Relaxed structures: I4/mcm Mo2B(001) on Fm-3m TbN(100)

2 cells of Mo2B(001) on 5 of TbN(100), with [110] along [01-3]; the film is strained by −0.7% and −0.7% in the plane and +0.5% along its normal. The learned potential PET-MAD placed the film on the substrate, for up to three pairs of terminations. DFT then relaxed up to 6 Å on each side of the interface, with the rest of the substrate held and the rest of the film rigid, and the same atoms of each slab alone.

The interface (20 B, 40 Mo, 45 N and 45 Tb atoms), relaxed in r2SCAN+rVV10:
150
Lattice="3.4758 6.9516 0 -6.9516 3.4758 0 0 0 46.08" pbc="T T F"
Tb -3.476 3.474 6.95
Tb 0 3.474 6.95
Tb -3.476 6.95 6.95
Tb 0 6.95 6.95
Tb -3.476 10.425 6.95
N -1.743 1.734 6.984
N -5.219 5.21 6.984
N -1.743 5.21 6.984
N 1.733 5.21 6.984
N -1.743 8.686 6.984
Tb -1.734 1.739 9.323
N -3.481 3.474 9.306
N -0.005 3.474 9.306
Tb -5.21 5.214 9.323
Tb -1.734 5.214 9.323
Tb 1.742 5.214 9.323
N -3.481 6.95 9.306
N -0.005 6.95 9.306
N 3.47 6.95 9.306
Tb -1.734 8.69 9.323
Tb 0 0 11.766
N -1.738 1.738 11.766
Tb -3.476 3.476 11.766
Tb 0 3.476 11.766
N -5.214 5.214 11.766
N -1.738 5.214 11.766
N 1.738 5.214 11.766
Tb -3.476 6.952 11.766
Tb 0 6.952 11.766
N -1.738 8.69 11.766
N 0 0 14.224
Tb -1.738 1.738 14.224
N -3.476 3.476 14.224
N 0 3.476 14.224
Tb -5.214 5.214 14.224
Tb -1.738 5.214 14.224
Tb 1.738 5.214 14.224
N -3.476 6.952 14.224
N 0 6.952 14.224
Tb -1.738 8.69 14.224
Tb 0 0 16.681
N -1.738 1.738 16.681
Tb -3.476 3.476 16.681
Tb 0 3.476 16.681
N -5.214 5.214 16.681
N -1.738 5.214 16.681
N 1.738 5.214 16.681
Tb -3.476 6.952 16.681
Tb 0 6.952 16.681
N -1.738 8.69 16.681
N 0 0 19.139
Tb -1.738 1.738 19.139
N -3.476 3.476 19.139
N 0 3.476 19.139
Tb -5.214 5.214 19.139
Tb -1.738 5.214 19.139
Tb 1.738 5.214 19.139
N -3.476 6.952 19.139
N 0 6.952 19.139
Tb -1.738 8.69 19.139
Tb 0 0 21.597
N -1.738 1.738 21.597
Tb -3.476 3.476 21.597
Tb 0 3.476 21.597
N -5.214 5.214 21.597
N -1.738 5.214 21.597
N 1.738 5.214 21.597
Tb -3.476 6.952 21.597
Tb 0 6.952 21.597
N -1.738 8.69 21.597
Tb -1.738 1.738 23.978
Tb -5.184 5.213 24.049
Tb -1.737 5.244 24.049
Tb 1.738 5.184 24.049
Tb -1.767 8.69 24.049
N -3.497 3.493 24.057
N 0.017 3.498 24.057
N -0.017 6.93 24.057
N -3.476 6.952 24.069
N -3.454 10.411 24.057
N -1.738 1.738 26.221
Tb -0.047 0.043 26.424
Tb -3.428 3.433 26.423
Tb -0.043 3.429 26.424
Tb 0.044 6.999 26.424
N -5.164 5.206 26.571
N 1.73 5.165 26.572
N -1.729 5.264 26.572
Tb -3.475 6.952 26.552
N -1.787 8.698 26.572
Mo 1.686 5.066 28.678
Mo -5.065 5.161 28.678
Mo -1.685 5.362 28.679
Mo -1.885 8.742 28.678
Mo -0.315 0.267 29.265
Mo -3.159 3.21 29.265
Mo -0.264 3.161 29.265
Mo 0.267 7.268 29.265
B -3.474 6.953 29.53
B -1.737 1.739 30.17
B -5.212 3.476 30.385
B 0.001 5.215 30.385
Mo 1.572 3.742 31.277
Mo -3.74 5.047 31.276
Mo -1.569 6.687 31.277
Mo -3.209 8.857 31.277
Mo 0.255 1.475 31.445
Mo -3.728 2.002 31.445
Mo -1.473 3.731 31.445
Mo 1.475 6.699 31.445
B -5.212 3.476 32.356
B 0.001 5.215 32.357
B -3.474 6.952 32.74
B -1.737 1.739 32.784
Mo 1.958 4.918 33.736
Mo -4.916 5.433 33.736
Mo -1.955 5.51 33.736
Mo -2.033 8.472 33.736
Mo -0.222 0.255 33.771
Mo -3.251 3.222 33.771
Mo -0.253 3.253 33.771
Mo 0.256 7.176 33.771
B -1.737 1.739 34.753
B -3.475 6.953 34.753
B -5.211 3.477 35.105
B 0.003 5.215 35.105
Mo 0.235 1.434 36.139
Mo -3.709 2.041 36.141
Mo -1.432 3.71 36.141
Mo 1.505 3.779 36.141
Mo -3.777 4.979 36.14
Mo -1.503 6.648 36.139
Mo 1.437 6.717 36.14
Mo -3.17 8.924 36.141
B -5.214 3.476 37.27
B 0 5.214 37.27
B -1.737 1.74 37.377
B -3.475 6.954 37.377
Mo -0.274 0.314 38.495
Mo -3.201 3.16 38.496
Mo -0.314 3.202 38.498
Mo 2.013 4.898 38.496
Mo -4.898 5.491 38.495
Mo -2.012 5.528 38.495
Mo 0.316 7.229 38.495
Mo -2.052 8.416 38.498
B -1.738 1.738 39.205
B -5.214 3.476 39.17
B -0.001 5.214 39.17
B -3.476 6.951 39.205

The strained slab of I4/mcm Mo2B(001) alone (20 B and 40 Mo atoms), relaxed in r2SCAN+rVV10:
60
Lattice="3.4758 6.9516 0 -6.9516 3.4758 0 0 0 24" pbc="T T F"
Mo -0.16 0.217 6.922
Mo -3.307 3.265 6.922
Mo -0.21 3.315 6.922
Mo 1.906 5.003 6.921
Mo -4.995 5.381 6.921
Mo -1.897 5.431 6.921
Mo 0.218 7.12 6.922
Mo -1.948 8.53 6.921
B -1.733 1.741 7.754
B -3.471 6.955 7.753
B -5.209 3.479 8.273
B 0.004 5.217 8.273
Mo 0.205 1.459 9.225
Mo -3.672 2.024 9.225
Mo -1.451 3.68 9.224
Mo 1.542 3.762 9.224
Mo -3.755 5.017 9.225
Mo -1.533 6.672 9.224
Mo 1.459 6.755 9.225
Mo -3.189 8.893 9.224
B -5.209 3.479 10.213
B 0.004 5.217 10.213
B -1.733 1.741 10.656
B -3.471 6.955 10.656
Mo -0.208 0.274 11.613
Mo -3.258 3.208 11.613
Mo -0.266 3.267 11.613
Mo 1.955 4.946 11.613
Mo -4.938 5.43 11.613
Mo -1.946 5.488 11.613
Mo 0.275 7.168 11.613
Mo -2.004 8.48 11.613
B -1.734 1.742 12.619
B -3.472 6.955 12.619
B -5.208 3.48 12.971
B 0.006 5.218 12.971
Mo 0.238 1.437 14.004
Mo -3.706 2.044 14.006
Mo -1.429 3.713 14.006
Mo 1.508 3.782 14.006
Mo -3.774 4.982 14.005
Mo -1.5 6.651 14.004
Mo 1.44 6.72 14.005
Mo -3.167 8.926 14.006
B -5.211 3.479 15.135
B 0.003 5.217 15.135
B -1.734 1.743 15.242
B -3.472 6.957 15.242
Mo -0.271 0.317 16.361
Mo -3.198 3.163 16.361
Mo -0.311 3.205 16.363
Mo 2.016 4.901 16.361
Mo -4.895 5.494 16.36
Mo -2.009 5.531 16.361
Mo 0.319 7.231 16.36
Mo -2.049 8.419 16.363
B -5.211 3.479 17.036
B 0.002 5.217 17.036
B -1.735 1.74 17.07
B -3.473 6.954 17.07

The interface (20 B, 40 Mo, 45 N and 45 Tb atoms), relaxed in r2SCAN+rVV10:
150
Lattice="3.4758 6.9516 0 -6.9516 3.4758 0 0 0 46.08" pbc="T T F"
N -1.743 1.734 6.916
Tb -3.476 3.474 6.882
Tb 0 3.474 6.882
N -5.219 5.21 6.916
N -1.743 5.21 6.916
N 1.733 5.21 6.916
Tb -3.476 6.95 6.882
Tb 0 6.95 6.882
N -1.743 8.686 6.916
Tb -3.476 10.425 6.882
N -3.481 3.474 9.238
N -0.005 3.474 9.238
N -3.481 6.95 9.238
N -0.005 6.95 9.238
N 3.47 6.95 9.238
Tb -1.734 1.739 9.255
Tb -5.21 5.214 9.255
Tb -1.734 5.214 9.255
Tb 1.742 5.214 9.255
Tb -1.734 8.69 9.255
Tb 0 0 11.698
N -1.738 1.738 11.698
Tb -3.476 3.476 11.698
Tb 0 3.476 11.698
N -5.214 5.214 11.698
N -1.738 5.214 11.698
N 1.738 5.214 11.698
Tb -3.476 6.952 11.698
Tb 0 6.952 11.698
N -1.738 8.69 11.698
N 0 0 14.156
Tb -1.738 1.738 14.156
N -3.476 3.476 14.156
N 0 3.476 14.156
Tb -5.214 5.214 14.156
Tb -1.738 5.214 14.156
Tb 1.738 5.214 14.156
N -3.476 6.952 14.156
N 0 6.952 14.156
Tb -1.738 8.69 14.156
Tb 0 0 16.614
N -1.738 1.738 16.614
Tb -3.476 3.476 16.614
Tb 0 3.476 16.614
N -5.214 5.214 16.614
N -1.738 5.214 16.614
N 1.738 5.214 16.614
Tb -3.476 6.952 16.614
Tb 0 6.952 16.614
N -1.738 8.69 16.614
N 0 0 19.072
Tb -1.738 1.738 19.072
N -3.476 3.476 19.072
N 0 3.476 19.072
Tb -5.214 5.214 19.072
Tb -1.738 5.214 19.072
Tb 1.738 5.214 19.072
N -3.476 6.952 19.072
N 0 6.952 19.072
Tb -1.738 8.69 19.072
Tb 0 0 21.529
N -1.738 1.738 21.529
Tb -3.476 3.476 21.529
Tb 0 3.476 21.529
N -5.214 5.214 21.529
N -1.738 5.214 21.529
N 1.738 5.214 21.529
Tb -3.476 6.952 21.529
Tb 0 6.952 21.529
N -1.738 8.69 21.529
N 0 0.001 23.916
Tb -1.751 1.739 23.965
N -3.481 3.467 23.997
N 0.009 3.47 23.997
Tb -5.213 5.228 23.965
Tb -1.738 5.214 23.971
Tb 1.738 5.201 23.966
N -3.485 6.957 23.997
N 0.006 6.961 23.997
Tb -1.724 8.689 23.965
Tb -6.951 3.475 26.265
N -1.738 5.213 26.282
Tb -3.473 3.479 26.415
Tb 0 3.483 26.415
Tb -3.473 6.949 26.416
Tb -0.006 6.949 26.415
N -1.764 1.693 26.501
N -5.259 5.239 26.5
N 1.784 5.191 26.497
N -1.715 8.736 26.498
B -1.737 5.214 27.774
B -0.002 0.006 28.541
Mo -1.68 1.489 28.645
Mo -5.467 5.152 28.652
Mo 1.997 5.28 28.659
Mo -1.805 8.948 28.66
Mo -0.382 3.753 29.24
Mo -3.191 3.857 29.24
Mo -0.279 6.562 29.238
Mo -3.087 6.667 29.239
B -3.463 10.41 30.178
B -5.21 6.948 30.3
B 0.004 8.685 30.299
B -1.735 5.209 30.388
Mo 0.304 1.945 31.405
Mo -4.993 3.17 31.409
Mo -1.998 3.186 31.444
Mo 0.289 4.945 31.443
Mo -3.757 5.474 31.443
Mo -1.468 7.231 31.443
Mo 1.529 7.246 31.405
Mo -3.772 8.468 31.409
B -5.211 6.946 32.435
B 0.005 8.684 32.435
B -1.733 5.207 32.768
B -3.471 10.421 32.833
Mo -1.528 1.451 33.807
Mo -3.192 3.678 33.81
Mo -0.201 3.748 33.808
Mo -5.489 5.002 33.806
Mo 2.022 5.416 33.81
Mo -3.266 6.664 33.807
Mo -0.275 6.74 33.806
Mo -1.939 8.962 33.808
B -1.733 5.208 34.781
B -3.471 10.421 34.781
B -5.209 6.946 35.223
B 0.005 8.684 35.223
Mo 0.294 1.948 36.206
Mo -4.992 3.179 36.206
Mo -2.022 3.252 36.205
Mo 0.221 4.917 36.206
Mo -3.689 5.495 36.205
Mo -1.444 7.162 36.206
Mo 1.525 7.233 36.205
Mo -3.76 8.466 36.205
B -5.209 6.944 37.22
B 0.004 8.682 37.22
B -1.734 5.208 37.511
B -3.472 10.422 37.511
Mo -1.517 1.41 38.536
Mo -3.152 3.689 38.538
Mo -0.215 3.785 38.538
Mo -5.529 4.986 38.538
Mo 2.062 5.427 38.538
Mo -3.255 6.624 38.536
Mo -0.316 6.724 38.538
Mo -1.952 8.999 38.538
B -1.735 5.206 39.271
B -3.473 10.419 39.271

The strained slab of I4/mcm Mo2B(001) alone (20 B and 40 Mo atoms), relaxed in r2SCAN+rVV10:
60
Lattice="3.4758 6.9516 0 -6.9516 3.4758 0 0 0 24" pbc="T T F"
B -6.948 3.474 6.503
B -1.734 5.212 6.503
Mo -1.503 1.445 7.262
Mo -3.182 3.705 7.262
Mo -0.229 3.764 7.262
Mo -5.501 4.98 7.262
Mo 2.032 5.443 7.262
Mo -3.241 6.659 7.262
Mo -0.287 6.718 7.262
Mo -1.967 8.978 7.262
B -6.948 3.474 8.311
B -1.735 5.212 8.311
B -3.472 1.736 8.588
B -5.21 6.949 8.588
Mo 0.298 1.956 9.602
Mo -4.991 3.179 9.602
Mo -2.029 3.254 9.603
Mo 0.223 4.917 9.602
Mo -3.693 5.506 9.602
Mo -1.44 7.169 9.602
Mo 1.521 7.244 9.602
Mo -3.767 8.468 9.603
B -3.473 1.737 10.602
B -5.211 6.95 10.602
B -1.734 5.21 11.032
B -3.472 10.424 11.032
Mo -1.529 1.454 11.998
Mo -3.193 3.681 12.001
Mo -0.202 3.752 11.999
Mo -5.49 5.006 11.997
Mo 2.021 5.419 12.001
Mo -3.267 6.668 11.998
Mo -0.276 6.744 11.997
Mo -1.94 8.965 11.999
B -6.948 3.473 12.971
B -1.734 5.211 12.971
B -3.472 1.736 13.413
B -5.209 6.949 13.413
Mo 0.293 1.952 14.396
Mo -4.993 3.183 14.397
Mo -2.023 3.256 14.396
Mo 0.22 4.92 14.397
Mo -3.69 5.499 14.396
Mo -1.445 7.165 14.396
Mo 1.524 7.237 14.396
Mo -3.761 8.469 14.396
B -5.21 6.948 15.411
B 0.004 8.686 15.411
B -6.949 3.474 15.702
B -1.735 5.212 15.702
Mo -1.518 1.414 16.727
Mo -3.152 3.693 16.729
Mo -0.215 3.789 16.729
Mo -5.53 4.99 16.729
Mo 2.061 5.431 16.729
Mo -3.256 6.628 16.727
Mo -0.316 6.727 16.729
Mo -1.953 9.002 16.729
B -1.736 5.209 17.461
B -3.474 10.423 17.461

The interface (20 B, 40 Mo, 45 N and 45 Tb atoms), relaxed in r2SCAN+rVV10:
150
Lattice="3.4758 6.9516 0 -6.9516 3.4758 0 0 0 46.08" pbc="T T F"
Tb -3.476 3.474 7.122
Tb 0 3.474 7.122
Tb -3.476 6.95 7.122
Tb 0 6.95 7.122
Tb -3.476 10.425 7.122
N -1.743 1.734 7.156
N -5.219 5.21 7.156
N -1.743 5.21 7.156
N 1.733 5.21 7.156
N -1.743 8.686 7.156
Tb -1.734 1.739 9.495
N -3.481 3.474 9.478
N -0.005 3.474 9.478
Tb -5.21 5.214 9.495
Tb -1.734 5.214 9.495
Tb 1.742 5.214 9.495
N -3.481 6.95 9.478
N -0.005 6.95 9.478
N 3.47 6.95 9.478
Tb -1.734 8.69 9.495
Tb 0 0 11.938
N -1.738 1.738 11.938
Tb -3.476 3.476 11.938
Tb 0 3.476 11.938
N -5.214 5.214 11.938
N -1.738 5.214 11.938
N 1.738 5.214 11.938
Tb -3.476 6.952 11.938
Tb 0 6.952 11.938
N -1.738 8.69 11.938
N 0 0 14.396
Tb -1.738 1.738 14.396
N -3.476 3.476 14.396
N 0 3.476 14.396
Tb -5.214 5.214 14.396
Tb -1.738 5.214 14.396
Tb 1.738 5.214 14.396
N -3.476 6.952 14.396
N 0 6.952 14.396
Tb -1.738 8.69 14.396
Tb 0 0 16.854
N -1.738 1.738 16.854
Tb -3.476 3.476 16.854
Tb 0 3.476 16.854
N -5.214 5.214 16.854
N -1.738 5.214 16.854
N 1.738 5.214 16.854
Tb -3.476 6.952 16.854
Tb 0 6.952 16.854
N -1.738 8.69 16.854
N 0 0 19.311
Tb -1.738 1.738 19.311
N -3.476 3.476 19.311
N 0 3.476 19.311
Tb -5.214 5.214 19.311
Tb -1.738 5.214 19.311
Tb 1.738 5.214 19.311
N -3.476 6.952 19.311
N 0 6.952 19.311
Tb -1.738 8.69 19.311
Tb 0 0 21.769
N -1.738 1.738 21.769
Tb -3.476 3.476 21.769
Tb 0 3.476 21.769
N -5.214 5.214 21.769
N -1.738 5.214 21.769
N 1.738 5.214 21.769
Tb -3.476 6.952 21.769
Tb 0 6.952 21.769
N -1.738 8.69 21.769
Tb -1.748 1.735 24.219
N -3.481 3.474 24.24
N 0 3.476 24.17
Tb -5.211 5.203 24.219
Tb -1.74 5.224 24.219
Tb 1.748 5.216 24.219
N -3.471 6.954 24.24
N -0.002 6.957 24.24
N -3.474 10.422 24.24
Tb -1.738 8.69 24.25
N -1.719 1.778 26.569
Tb 0 3.476 26.566
N -5.253 5.233 26.568
N -1.698 5.196 26.57
N 1.719 5.175 26.57
N -1.738 8.69 26.638
Tb -0.024 0.058 26.684
Tb -3.419 3.501 26.684
Tb -3.533 6.928 26.684
Tb 0.024 6.895 26.684
B -1.738 8.691 28.111
B -3.477 5.215 28.905
B 1.738 6.954 28.905
B 0 3.477 28.984
Mo -1.47 2.014 29.405
Mo -1.464 4.948 29.402
Mo 1.47 4.941 29.403
Mo -5.489 5.484 29.406
Mo -3.824 3.113 29.658
Mo -3.128 7.318 29.658
Mo -0.365 7.301 29.658
Mo -3.111 10.081 29.658
B 0 3.478 30.746
B -3.475 5.215 30.675
B 1.738 6.953 30.675
B -1.738 8.691 31.029
Mo -0.346 1.444 31.918
Mo -2.033 3.824 31.918
Mo 0.346 5.511 31.919
Mo -4.918 6.607 31.918
Mo -4.869 3.827 31.966
Mo -2.082 6.604 31.965
Mo 0.349 8.347 31.966
Mo -3.825 9.036 31.965
B 0.001 3.478 32.983
B -1.738 8.692 32.957
B -3.477 5.216 33.354
B 1.737 6.953 33.354
Mo -1.387 2.088 34.334
Mo -3.825 3.131 34.338
Mo -1.391 4.864 34.335
Mo 1.388 4.869 34.338
Mo -5.563 5.566 34.336
Mo -3.125 7.302 34.334
Mo -0.349 7.303 34.336
Mo -3.129 10.077 34.335
B -3.476 5.216 35.319
B 1.738 6.954 35.319
B 0 3.477 35.745
B -1.738 8.691 35.745
Mo -0.367 1.39 36.726
Mo -4.849 3.824 36.722
Mo -2.087 3.844 36.725
Mo 0.364 5.562 36.722
Mo -4.867 6.586 36.723
Mo -2.105 6.604 36.726
Mo 0.347 8.324 36.723
Mo -3.825 9.058 36.725
B -0.001 3.477 37.667
B -1.739 8.691 37.667
B -3.477 5.213 38.341
B 1.737 6.951 38.341
Mo -1.38 2.174 39.018
Mo -3.84 3.042 39.018
Mo -1.304 4.846 39.019
Mo 1.374 4.78 39.018
Mo -5.65 5.577 39.012
Mo -0.436 7.314 39.012
Mo -3.118 7.388 39.018
Mo -3.042 10.059 39.019

The strained slab of I4/mcm Mo2B(001) alone (20 B and 40 Mo atoms), relaxed in r2SCAN+rVV10:
60
Lattice="3.4758 6.9516 0 -6.9516 3.4758 0 0 0 24" pbc="T T F"
B 0.001 3.481 6.933
B -3.475 5.219 6.903
B 1.739 6.957 6.903
B -1.737 8.694 6.933
Mo -1.447 2.037 7.646
Mo -3.766 3.187 7.647
Mo -1.443 4.928 7.646
Mo 1.448 4.925 7.647
Mo -5.507 5.509 7.647
Mo -0.293 7.247 7.647
Mo -3.184 7.251 7.646
Mo -3.181 10.142 7.646
B -3.475 5.219 8.756
B 1.739 6.957 8.756
B 0.001 3.481 8.899
B -1.737 8.695 8.899
Mo -0.351 1.429 9.995
Mo -4.861 3.794 9.995
Mo -2.051 3.832 9.994
Mo 0.352 5.532 9.995
Mo -4.9 6.605 9.995
Mo -2.089 6.643 9.995
Mo 0.314 8.343 9.995
Mo -3.789 9.046 9.994
B 0.001 3.481 11.036
B -1.737 8.695 11.036
B -3.476 5.219 11.41
B 1.738 6.956 11.41
Mo -1.387 2.091 12.389
Mo -3.825 3.134 12.393
Mo -1.391 4.867 12.39
Mo 1.389 4.872 12.393
Mo -5.562 5.569 12.392
Mo -3.125 7.305 12.389
Mo -0.349 7.307 12.392
Mo -3.129 10.081 12.39
B -3.475 5.219 13.375
B 1.738 6.957 13.375
B 0 3.48 13.801
B -1.738 8.694 13.801
Mo -0.366 1.394 14.781
Mo -4.849 3.827 14.777
Mo -2.087 3.847 14.78
Mo 0.365 5.565 14.777
Mo -4.866 6.59 14.778
Mo -2.104 6.607 14.781
Mo 0.347 8.328 14.778
Mo -3.825 9.061 14.78
B -0.001 3.48 15.723
B -1.739 8.694 15.723
B -3.476 5.216 16.396
B 1.738 6.954 16.396
Mo -1.379 2.177 17.074
Mo -3.839 3.046 17.074
Mo -1.304 4.849 17.074
Mo 1.374 4.784 17.074
Mo -5.649 5.58 17.068
Mo -0.435 7.318 17.068
Mo -3.117 7.391 17.074
Mo -3.041 10.062 17.074
